Relaxed structures from a DFT study of an O vacancy near the interface of amorphous Al2O3 on amorphous In3GaZn2O8

They can include metastable forms and reference structures, such as a clean host or a free molecule. Learned potentials proposed many of the starting structures, and made any amorphous part.

A periodic cell (Al52Ga10In30O157Zn20), relaxed in r2SCAN:
269
Lattice="11 0 0 0 11 0 0 0 26.1985" pbc="T T T"
O 7.684 9.545 0.197
O 0.386 10.049 0.218
In 8.247 3.538 0.389
In 2.635 3.761 0.638
O 5.647 7.261 0.675
Zn 3.669 0.293 0.793
Ga 5.813 5.351 1.027
In 9.498 9.055 1.038
Zn 7.518 0.356 1.06
O 6.027 3.22 1.057
O 9.411 4.982 1.213
In 3.579 7.539 1.175
O 1.409 7.756 1.185
O 3.928 5.277 1.397
In 0.18 6.055 1.376
Zn 0.003 2.491 1.619
O 9.114 2.162 1.736
O 3.331 2.029 1.896
O 3.352 9.679 1.858
Zn 1.412 9.742 2.002
O 1.105 3.989 2.237
O 6.003 0.151 2.298
O 9.544 7.429 2.335
O 0.849 0.839 2.526
O 8.864 10.496 2.492
In 5.439 2.106 2.675
O 6.657 5.59 2.725
Zn 8.586 5.674 2.832
O 4.108 7.252 3.259
Ga 10.32 0.12 3.421
Zn 4.125 5.097 3.382
Ga 2.346 1.586 3.454
Zn 8.88 2.675 3.594
O 0.614 6.549 3.641
O 0.222 9.466 3.63
In 4.435 9.465 3.731
O 7.187 1.903 4.013
O 4.799 3.458 4.048
Ga 10.189 7.778 4.07
O 9.534 4.414 4.221
In 7.056 10.663 4.232
O 3.364 0.326 4.34
In 0.732 4.498 4.263
Zn 2.398 7.107 4.307
In 6.387 6.688 4.556
O 10.056 1.409 4.661
O 1.712 2.632 4.85
O 2.778 5.269 4.787
O 8.391 7.363 4.804
O 2.865 8.716 5.272
Zn 1.129 9.541 5.409
In 6.155 2.881 5.598
O 8.597 10.156 5.638
O 6.928 4.94 5.737
O 10.741 8.113 5.882
O 6.124 0.52 6.024
Zn 4.128 0.598 6.086
In 9.175 4.451 6.321
O 5.204 6.982 6.264
Zn 0.956 1.676 6.394
In 2.759 4.056 6.449
O 0.584 4.875 6.389
In 9.139 0.972 6.525
O 4.304 2.521 6.577
O 7.891 2.768 6.805
In 8.758 8.292 6.756
O 0.74 10.756 6.862
Zn 0.373 6.636 7.03
In 3.848 8.26 7.129
O 10.374 2.562 7.209
Zn 5.81 5.434 7.285
O 9.35 6.208 7.531
O 4.182 10.318 7.641
O 1.982 2.614 7.829
O 1.731 7.841 7.861
O 7.109 8.695 7.955
In 6.38 10.73 7.971
O 4.036 4.778 8.09
Ga 0.806 9.514 8.223
O 8.335 0.533 8.423
In 3.932 2.506 8.682
O 10.084 9.051 8.766
O 5.86 1.652 8.924
In 7.66 2.729 8.91
O 6.728 4.793 8.92
In 0.272 3.012 9.087
Zn 8.547 5.567 9.214
O 4.333 8.003 9.223
O 9.333 3.812 9.738
Zn 2.197 7.526 9.808
O 1.755 9.658 9.818
In 6.503 8.126 9.874
In 3.911 10.088 9.861
In 4.728 5.223 10.046
O 3.271 1.069 10.068
O 10.822 1.202 10.09
O 6.055 10.169 10.164
In 9.148 0.038 10.253
Ga 10.09 8.015 10.327
O 1.745 3.74 10.378
O 8.441 7.151 10.373
Zn 1.465 0.44 10.629
O 0.466 6.88 10.613
O 4.565 3.26 10.685
Zn 5.831 1.596 10.922
O 7.867 1.648 10.927
O 3.129 6.336 11.052
O 5.953 6.49 11.152
Ga 2.933 2.754 11.538
O 9.791 9.476 11.519
In 1.369 5.301 11.836
In 9.105 2.977 11.914
O 3.699 9.527 11.995
Zn 7.801 6.411 12.141
O 1.999 1.31 12.28
In 4.44 7.471 12.3
O 10.777 3.977 12.427
O 7.872 4.56 12.615
O 5.247 1.213 12.705
O 6.205 8.555 12.702
O 2.868 4.084 12.826
Zn 5.487 10.331 12.806
O 9.965 1.36 13.252
Ga 9.892 8.945 13.304
O 8.668 7.553 13.496
Ga 0.778 1.433 13.597
In 2.428 9.472 13.638
O 0.602 8.377 13.712
O 0.87 5.661 13.998
O 3.36 7.53 14.007
Ga 5.866 2.036 14.203
Al 10.922 4.22 14.152
O 5.64 3.88 14.268
Al 7.475 4.223 14.301
O 7.685 2.413 14.421
Zn 3.803 4.466 14.366
In 7.109 8.509 14.591
O 1.296 10.959 14.573
O 0.901 2.876 14.722
O 6.351 10.473 14.673
O 9.398 9.918 14.82
Al 0.739 7.089 14.932
O 9.409 4.494 15.027
In 9.119 1.072 15.2
O 7.249 5.707 15.363
O 3.055 9.399 15.705
O 10.195 7.256 15.843
O 5.241 1.575 15.937
O 4.028 5.775 15.896
Al 8.949 5.98 15.946
Al 3.62 7.646 15.851
O 5.601 7.691 15.945
O 1.901 6.895 16.213
Al 6.142 0.07 16.3
O 2.996 3.531 16.268
Al 9.761 8.96 16.311
Al 1.815 10.536 16.266
Al 5.741 5.865 16.403
Al 1.214 2.649 16.486
O 8.072 8.461 16.622
O 10.371 2.07 16.672
Al 2.356 5.203 16.688
O 7.828 0.404 16.79
O 2.047 1.154 16.878
O 0.283 9.726 16.936
Al 4.53 2.881 16.954
O 0.635 4.327 17.014
O 5.721 4.195 17.231
Al 9.772 3.597 17.384
O 5.493 9.854 17.397
O 8.881 5.181 17.529
Al 6.529 8.284 17.495
O 8.033 2.903 17.819
O 3.844 7.768 17.86
O 6.604 6.426 17.971
Al 7.257 4.476 18.117
O 2.595 10.274 18.212
Al 7.922 1.247 18.343
O 2.542 5.318 18.441
Al 4.087 9.418 18.357
O 4.202 2.049 18.456
Al 2.538 1.153 18.714
Al 0.838 9.64 18.674
O 1.431 2.603 18.802
Al 2.706 6.978 18.951
Al 1.109 4.393 19.095
O 6.472 0.635 19.16
O 10.197 3.518 19.177
O 1.328 8.021 19.16
O 6.827 8.576 19.246
O 10.157 9.123 19.282
O 9.337 0.915 19.363
O 0.042 5.78 19.448
O 0.801 0.238 19.55
Al 10.892 1.884 19.545
Al 7.213 6.845 19.695
O 7.501 4.78 19.87
Al 10.667 7.468 19.918
Al 5.08 1.588 19.97
Al 9.432 5.068 19.955
O 8.925 6.843 20.039
O 4.535 9.398 20.145
Al 6.388 10.033 20.295
Al 9.493 10.392 20.271
O 3.342 0.923 20.412
O 3.43 6.818 20.549
O 1.848 4.338 20.906
O 5.934 6.436 20.879
O 5.926 2.877 20.965
O 7.983 10.255 21.07
O 0.464 1.933 21.275
Al 6.143 4.681 21.332
Al 4.831 7.809 21.303
O 5.573 0.412 21.381
Al 0.991 0.22 21.456
O 2.098 9.836 21.538
Al 3.804 10.528 21.486
O 9.843 4.658 21.627
Al 2.951 5.529 21.645
O 0.162 7.454 21.63
O 10.44 10.449 21.734
O 6.182 8.831 21.967
Al 1.399 3.114 22.102
O 4.374 4.614 22.203
Al 6.527 1.716 22.298
Al 1.721 8.172 22.397
Al 0.118 5.77 22.521
O 3.64 8.267 22.607
O 8.191 2.317 22.689
Al 7.581 9.602 22.661
O 7.193 4.892 22.839
O 1.89 6.317 22.813
O 2.79 2.44 23.032
Al 8.831 4.124 22.987
O 0.636 4.056 23.333
O 3.995 10.922 23.289
O 1.048 0.437 23.431
Al 10.503 10.045 23.431
Al 4.173 3.444 23.522
O 9.03 8.945 23.456
O 7.049 0.114 23.556
O 5.623 2.433 23.682
O 9.808 5.904 23.753
Al 2.681 0.874 23.912
O 0.782 8.83 23.869
O 5.014 6.425 24.127
Al 6.6 5.836 24.244
Al 4.171 7.907 24.236
Al 8.547 1.497 24.253
Al 9.284 7.421 24.391
Al 5.431 10.8 24.352
O 9.862 0.343 24.58
O 9.348 3.387 24.616
O 7.579 7.221 24.81
O 5.414 9.105 24.812
Al 0.086 3.848 24.972
O 4.054 3.427 25.298
Al 0.548 0.614 25.398
O 2.867 8.077 25.387
O 2.351 0.615 25.587
Al 5.665 2.478 25.587
O 6.754 4.796 25.648
Al 1.081 8.416 25.631
O 7.482 1.768 25.657
O 5.101 0.778 25.762
O 10.339 7.708 25.78
O 0.443 2.337 25.882
O 1.066 4.957 25.939
Al 6.604 8.302 25.85

A periodic cell (Al52Ga10In30O157Zn20, charge -1, net moment 1 μB), relaxed in r2SCAN:
269
Lattice="11 0 0 0 11 0 0 0 26.1985" pbc="T T T"
O 7.641 9.53 0.22
O 0.371 10.059 0.214
In 8.225 3.553 0.355
In 2.575 3.724 0.64
O 5.584 7.223 0.635
Zn 3.664 0.283 0.798
Zn 7.471 0.379 1.043
O 9.324 5.117 1.021
Ga 5.739 5.303 1.017
O 5.978 3.213 1.102
In 9.472 9.07 1.054
In 3.523 7.507 1.157
O 1.364 7.744 1.177
O 3.859 5.245 1.391
In 0.157 6.019 1.42
Zn 10.991 2.416 1.636
O 9.09 2.182 1.675
O 3.338 9.656 1.848
O 3.29 2.027 1.898
Zn 1.39 9.743 1.998
O 5.976 0.174 2.295
O 1.025 3.958 2.265
O 9.468 7.465 2.375
O 8.841 10.531 2.493
O 0.842 0.792 2.565
In 5.351 2.116 2.738
O 6.577 5.623 2.701
Zn 8.498 5.711 2.685
O 4.039 7.197 3.234
Zn 4.067 5.119 3.389
Ga 10.286 0.086 3.503
Ga 2.339 1.543 3.471
Zn 8.827 2.713 3.527
O 0.571 6.512 3.62
O 0.202 9.437 3.618
In 4.466 9.425 3.693
O 7.141 1.938 3.972
O 9.415 4.488 4.016
O 4.71 3.494 4.146
Ga 10.166 7.735 4.101
In 7.094 10.664 4.181
O 3.548 0.381 4.265
In 0.622 4.425 4.314
Zn 2.333 7.11 4.298
In 6.332 6.818 4.5
O 10.019 1.502 4.592
O 2.639 5.269 4.812
O 1.743 2.579 4.885
O 8.431 7.204 4.936
O 2.925 8.705 5.226
Zn 1.155 9.471 5.367
O 8.742 10.167 5.505
In 6.249 2.884 5.622
O 6.794 5 5.658
O 10.776 8.1 5.883
O 6.277 0.506 6.024
Zn 4.235 0.524 6.062
In 8.915 4.95 6.067
In 3.057 3.923 6.252
O 0.086 4.849 6.306
O 5.223 7.056 6.267
In 9.098 1.047 6.449
Zn 1.128 1.583 6.505
O 4.451 2.408 6.611
O 8.084 2.963 6.734
In 8.801 8.41 6.816
O 1.132 10.65 6.847
Zn 0.331 6.581 7.069
In 3.84 8.276 7.151
Zn 5.835 5.531 7.306
O 10.565 1.987 7.497
O 9.29 6.425 7.61
O 4.237 10.327 7.636
O 2.073 2.821 7.755
O 1.736 7.766 7.874
O 7.138 8.771 8.014
In 6.378 10.777 8.036
O 4.13 4.768 8.053
Ga 0.89 9.482 8.223
O 8.319 0.57 8.368
In 3.962 2.56 8.71
In 7.754 2.781 8.847
O 10.136 9.159 8.798
O 5.91 1.732 8.918
O 6.793 4.838 8.898
In 0.337 3.029 9.089
Zn 8.6 5.616 9.242
O 4.332 8.04 9.256
O 9.416 3.871 9.702
Zn 2.26 7.502 9.823
O 1.769 9.675 9.848
In 6.548 8.185 9.948
In 3.903 10.129 9.888
O 3.21 1.11 10.028
In 4.808 5.227 10.04
In 9.227 0.057 10.16
O 6.026 10.231 10.224
O 10.79 1.373 10.397
O 1.801 3.735 10.396
O 8.495 7.197 10.422
Ga 10.147 8.055 10.351
O 0.519 6.902 10.632
Zn 1.431 0.453 10.672
O 4.609 3.271 10.715
Zn 5.937 1.672 10.931
O 7.928 1.679 10.875
O 3.19 6.31 11.071
O 6.011 6.489 11.178
O 9.861 9.514 11.537
Ga 2.974 2.736 11.553
In 9.248 2.936 11.838
In 1.419 5.301 11.852
O 3.717 9.534 12.015
Zn 7.873 6.365 12.149
O 2.072 1.281 12.33
In 4.479 7.48 12.304
O 10.831 4.012 12.457
O 7.973 4.516 12.634
O 5.288 1.242 12.695
O 6.245 8.586 12.674
Zn 5.525 10.36 12.749
O 2.882 4.058 12.854
O 10.006 1.402 13.319
Ga 9.92 8.947 13.305
O 8.697 7.548 13.517
Ga 0.824 1.436 13.621
In 2.45 9.476 13.65
O 0.624 8.374 13.751
O 3.397 7.536 14.017
O 0.92 5.651 14.056
Ga 5.883 2.037 14.215
Al 10.959 4.214 14.183
O 5.671 3.887 14.261
Al 7.514 4.196 14.302
Zn 3.839 4.484 14.357
O 7.689 2.403 14.503
In 7.132 8.528 14.573
O 1.305 10.949 14.598
O 6.353 10.476 14.671
O 0.935 2.872 14.76
O 9.406 9.913 14.829
Al 0.759 7.088 14.965
O 9.465 4.467 15.113
In 9.147 1.071 15.225
O 7.283 5.681 15.376
O 3.071 9.396 15.73
O 5.242 1.572 15.947
O 4.047 5.769 15.899
O 10.216 7.251 15.878
Al 3.643 7.645 15.854
O 5.623 7.684 15.939
Al 8.968 5.979 15.975
O 1.928 6.903 16.244
Al 6.151 0.069 16.296
O 3.007 3.528 16.301
Al 9.77 8.957 16.315
Al 1.823 10.528 16.279
Al 5.764 5.856 16.394
Al 1.236 2.645 16.52
O 8.084 8.454 16.628
O 10.397 2.058 16.715
Al 2.379 5.202 16.695
O 7.836 0.392 16.805
O 2.066 1.143 16.896
Al 4.538 2.874 16.966
O 0.652 4.329 17.044
O 0.287 9.726 16.952
O 5.727 4.19 17.239
Al 9.781 3.606 17.361
O 5.501 9.854 17.398
Al 6.537 8.282 17.489
O 8.89 5.191 17.568
O 8.04 2.903 17.815
O 3.866 7.762 17.873
O 6.609 6.423 17.971
Al 7.261 4.471 18.121
O 2.597 10.266 18.238
Al 7.921 1.248 18.346
Al 4.094 9.416 18.355
O 4.205 2.044 18.467
O 2.553 5.318 18.454
Al 2.542 1.146 18.726
Al 0.838 9.64 18.688
O 1.438 2.598 18.81
Al 2.708 6.98 18.951
Al 1.102 4.395 19.08
O 6.472 0.634 19.17
O 10.199 3.52 19.172
O 1.327 8.02 19.169
O 6.823 8.575 19.247
O 10.155 9.123 19.295
O 9.327 0.916 19.377
Al 10.886 1.884 19.535
O 0.041 5.784 19.451
O 0.791 0.238 19.562
Al 7.207 6.843 19.693
O 7.49 4.772 19.875
Al 9.43 5.066 19.939
Al 10.66 7.466 19.919
Al 5.075 1.58 19.976
O 8.918 6.84 20.039
O 4.532 9.398 20.15
Al 6.38 10.03 20.293
Al 9.483 10.391 20.278
O 3.341 0.919 20.422
O 3.42 6.821 20.557
O 1.831 4.342 20.91
O 5.923 6.435 20.873
O 5.91 2.876 20.963
O 7.972 10.244 21.076
O 0.443 1.936 21.278
Al 6.131 4.679 21.322
Al 4.82 7.806 21.309
O 5.568 0.407 21.389
Al 0.967 0.226 21.471
O 2.075 9.844 21.544
Al 3.79 10.518 21.495
O 9.832 4.659 21.622
Al 2.936 5.529 21.646
O 0.146 7.458 21.633
O 10.418 10.449 21.75
O 6.168 8.823 21.975
Al 1.376 3.12 22.103
O 4.357 4.609 22.199
Al 6.504 1.722 22.297
Al 1.702 8.178 22.398
Al 0.102 5.774 22.522
O 3.621 8.294 22.601
O 8.169 2.311 22.68
Al 7.559 9.6 22.665
O 7.179 4.89 22.829
O 1.878 6.324 22.813
O 2.768 2.438 23.024
Al 8.814 4.115 22.971
O 0.624 4.064 23.341
O 3.982 10.927 23.297
O 1.033 0.444 23.443
Al 10.465 10.026 23.441
Al 4.148 3.44 23.518
O 8.994 8.926 23.468
O 7.04 0.112 23.567
O 5.596 2.43 23.679
O 9.795 5.904 23.755
Al 2.67 0.881 23.918
O 0.759 8.831 23.869
O 4.992 6.446 24.076
Al 8.516 1.487 24.246
Al 6.558 5.818 24.232
Al 4.147 7.923 24.231
Al 9.247 7.403 24.413
Al 5.418 10.813 24.365
O 9.836 0.337 24.577
O 9.33 3.377 24.595
O 7.547 7.179 24.838
O 5.395 9.112 24.817
Al 0.057 3.856 24.978
O 4.011 3.423 25.293
Al 0.534 0.613 25.383
O 2.832 8.074 25.375
O 2.341 0.621 25.593
O 7.449 1.78 25.646
Al 5.641 2.517 25.597
O 6.635 4.709 25.596
Al 1.042 8.414 25.633
O 5.087 0.797 25.769
O 10.3 7.738 25.783
O 0.429 2.336 25.882
Al 6.57 8.284 25.858
O 1.039 4.953 25.957

A periodic cell (Al52Ga10In30O157Zn20, charge +2), relaxed in r2SCAN:
269
Lattice="11 0 0 0 11 0 0 0 26.1985" pbc="T T T"
O 7.595 9.431 0.229
O 0.358 10.129 0.234
In 8.312 3.398 0.397
In 2.591 3.831 0.568
Zn 3.525 0.451 0.743
O 5.67 7.147 0.672
Zn 6.861 0.143 0.766
O 9.423 4.966 1.113
Ga 5.814 5.245 1.069
In 3.613 7.552 1.137
In 9.434 9.114 1.086
O 6.022 3.107 1.186
O 1.44 7.797 1.207
O 3.921 5.295 1.424
In 0.172 6.12 1.368
Zn 10.986 2.68 1.597
O 3.29 9.778 1.708
O 3.309 2.159 1.861
O 9.166 2.209 1.93
Zn 1.367 9.748 1.963
O 1.123 4.124 2.264
O 9.51 7.404 2.355
O 0.84 0.98 2.505
O 5.924 10.991 2.455
O 6.691 5.584 2.748
O 8.844 10.421 2.68
In 5.349 2.011 2.823
Zn 8.614 5.575 2.757
O 4.192 7.479 3.239
Ga 10.356 0.241 3.347
Zn 4.066 5.107 3.349
Ga 2.3 1.753 3.405
O 0.234 9.556 3.605
In 4.251 9.667 3.564
O 0.633 6.683 3.694
Zn 8.806 2.639 3.761
Ga 10.148 7.878 4.048
O 4.873 3.577 4.072
O 3.521 0.61 4.169
O 7.072 1.805 4.216
In 7.332 10.636 4.202
O 9.537 4.425 4.253
In 0.737 4.634 4.278
Zn 2.458 7.228 4.313
In 6.426 6.75 4.522
O 9.938 1.286 4.76
O 2.814 5.373 4.772
O 8.228 7.837 4.768
O 1.707 2.74 4.852
O 5.584 9.958 5.102
O 2.838 8.906 5.229
Zn 1.056 9.586 5.428
In 6.24 3.176 5.617
O 7.106 5.099 5.776
Zn 4.398 0.472 5.921
O 10.636 8.218 5.859
O 5.165 6.953 6.17
O 8.08 10.401 6.228
Zn 1.064 1.732 6.403
In 2.844 4.105 6.411
In 9.305 4.437 6.395
O 0.65 4.973 6.396
O 4.527 2.338 6.492
In 9.35 0.961 6.775
O 7.944 2.754 6.827
In 8.725 8.313 6.859
O 0.607 10.844 6.867
Zn 0.389 6.746 7.021
In 4.015 8.424 7.014
O 10.485 2.675 7.221
Zn 5.928 5.596 7.322
O 9.394 6.24 7.522
O 4.491 10.426 7.604
O 1.788 7.95 7.745
O 2.111 2.655 7.78
O 4.186 4.69 7.983
O 7.078 8.539 8.084
In 6.649 10.64 8.098
Ga 0.804 9.552 8.219
In 4.063 2.411 8.583
O 8.498 0.587 8.671
O 10.12 8.946 8.677
O 5.986 1.595 8.878
In 7.705 2.777 8.949
O 6.791 4.84 8.91
In 0.364 3.079 9.113
O 4.337 8.057 9.139
Zn 8.602 5.624 9.233
O 9.392 3.858 9.738
Zn 2.258 7.564 9.704
O 1.8 9.694 9.767
In 3.985 10.073 9.844
O 3.373 1.039 10.002
O 10.958 1.217 9.998
In 4.736 5.201 9.995
In 6.534 8.13 10.047
O 6.116 10.183 10.24
Ga 10.126 8.06 10.318
O 1.815 3.832 10.354
O 8.495 7.166 10.432
In 9.252 0.27 10.607
Zn 1.581 0.465 10.601
O 4.603 3.234 10.608
O 0.529 6.942 10.575
Zn 5.83 1.571 10.911
O 7.84 1.796 11.012
O 3.164 6.359 10.965
O 5.945 6.434 11.151
Ga 2.979 2.839 11.519
O 9.852 9.505 11.538
In 1.403 5.386 11.83
In 9.09 3.134 11.945
O 3.721 9.498 11.98
O 2.049 1.391 12.233
Zn 7.82 6.46 12.186
In 4.438 7.418 12.308
O 10.817 4.039 12.403
O 7.822 4.625 12.632
O 6.234 8.509 12.648
O 5.253 1.197 12.694
O 2.938 4.18 12.783
Zn 5.493 10.304 12.788
O 9.969 1.322 13.098
Ga 9.924 8.962 13.329
Ga 0.784 1.432 13.523
O 8.69 7.589 13.521
In 2.449 9.452 13.629
O 0.62 8.369 13.728
O 0.916 5.673 14.015
O 3.374 7.511 14.012
Al 10.94 4.253 14.138
Ga 5.875 2.036 14.18
O 5.643 3.873 14.283
Al 7.466 4.24 14.315
O 7.708 2.422 14.377
Zn 3.809 4.479 14.382
O 1.308 10.969 14.518
In 7.09 8.475 14.591
O 6.331 10.429 14.646
O 0.865 2.859 14.675
O 9.421 9.949 14.827
O 9.402 4.528 14.961
Al 0.738 7.093 14.962
In 9.117 1.074 15.164
O 7.243 5.722 15.37
O 3.033 9.387 15.697
O 5.239 1.561 15.904
O 4.022 5.766 15.917
Al 8.951 5.969 15.945
O 10.186 7.26 15.856
Al 3.614 7.636 15.868
O 5.59 7.684 15.952
O 2.981 3.516 16.237
O 1.897 6.885 16.238
Al 1.79 10.531 16.238
Al 6.124 0.047 16.27
Al 9.743 8.966 16.32
Al 1.188 2.635 16.44
Al 5.737 5.856 16.419
O 10.346 2.067 16.637
O 8.055 8.476 16.616
Al 2.348 5.184 16.693
O 7.803 0.403 16.764
O 2.012 1.145 16.861
Al 4.524 2.864 16.926
O 0.273 9.722 16.929
O 0.621 4.296 17.017
O 5.718 4.176 17.229
Al 9.758 3.562 17.425
O 5.479 9.851 17.395
O 8.871 5.143 17.509
Al 6.52 8.283 17.499
O 8.022 2.872 17.842
O 3.836 7.762 17.861
O 6.605 6.414 17.978
Al 7.253 4.449 18.12
O 2.576 10.265 18.208
Al 7.899 1.209 18.337
O 4.184 2.021 18.422
O 2.525 5.294 18.445
Al 4.072 9.415 18.356
Al 2.52 1.134 18.694
Al 0.821 9.614 18.667
O 1.405 2.567 18.825
Al 2.695 6.959 18.942
Al 1.101 4.362 19.107
O 6.458 0.601 19.188
O 10.171 3.488 19.219
O 1.314 7.997 19.17
O 6.819 8.563 19.252
O 10.138 9.085 19.277
O 9.313 0.873 19.362
O 0.025 5.737 19.497
O 0.769 0.197 19.569
Al 10.87 1.846 19.558
Al 7.207 6.832 19.695
Al 5.046 1.552 19.935
O 7.49 4.745 19.88
Al 10.659 7.438 19.935
Al 9.415 5.042 20.018
O 8.912 6.817 20.065
O 4.521 9.377 20.151
Al 6.374 10.005 20.31
Al 9.469 10.347 20.272
O 3.341 0.888 20.389
O 3.431 6.787 20.532
O 5.876 2.854 20.936
O 1.845 4.305 20.899
O 5.927 6.412 20.875
O 7.966 10.215 21.099
O 0.423 1.898 21.294
Al 6.108 4.662 21.304
Al 4.815 7.783 21.283
O 5.542 0.376 21.415
Al 0.937 0.18 21.455
Al 3.777 10.501 21.49
Al 2.951 5.497 21.625
O 2.075 9.826 21.573
O 9.763 4.67 21.731
O 0.155 7.419 21.652
O 10.404 10.385 21.75
O 6.164 8.785 21.975
Al 1.388 3.081 22.089
Al 6.432 1.715 22.248
O 4.368 4.588 22.211
Al 1.712 8.142 22.409
Al 0.162 5.741 22.557
O 3.638 8.248 22.598
O 8.128 2.144 22.68
Al 7.582 9.5 22.664
O 7.154 4.774 22.824
O 1.931 6.303 22.806
Al 8.715 3.872 22.913
O 2.787 2.39 22.984
O 0.675 4.036 23.321
O 3.94 10.887 23.333
O 0.972 0.413 23.454
Al 4.147 3.397 23.508
O 9.021 8.861 23.498
Al 10.494 10 23.453
O 7.039 10.974 23.643
O 5.59 2.361 23.692
Al 2.607 0.862 23.883
O 0.774 8.797 23.896
O 10.157 5.924 24.009
Al 8.354 1.217 24.223
O 5.061 6.4 24.16
Al 4.159 7.85 24.216
Al 6.599 5.688 24.26
Al 5.376 10.737 24.359
Al 9.351 7.369 24.47
O 9.793 0.281 24.592
O 9.238 3.504 24.581
O 7.641 7.032 24.848
O 5.405 9.039 24.828
Al 10.937 4.119 24.906
O 4.044 3.415 25.291
Al 0.443 0.741 25.387
O 2.865 8.062 25.38
O 2.263 0.807 25.57
Al 5.685 2.567 25.614
O 6.624 4.551 25.629
O 7.455 1.701 25.677
Al 1.078 8.449 25.653
O 5.154 0.73 25.832
Al 6.598 8.144 25.793
O 0.264 2.477 25.857
O 1.077 5.048 25.94
O 10.322 7.785 25.893
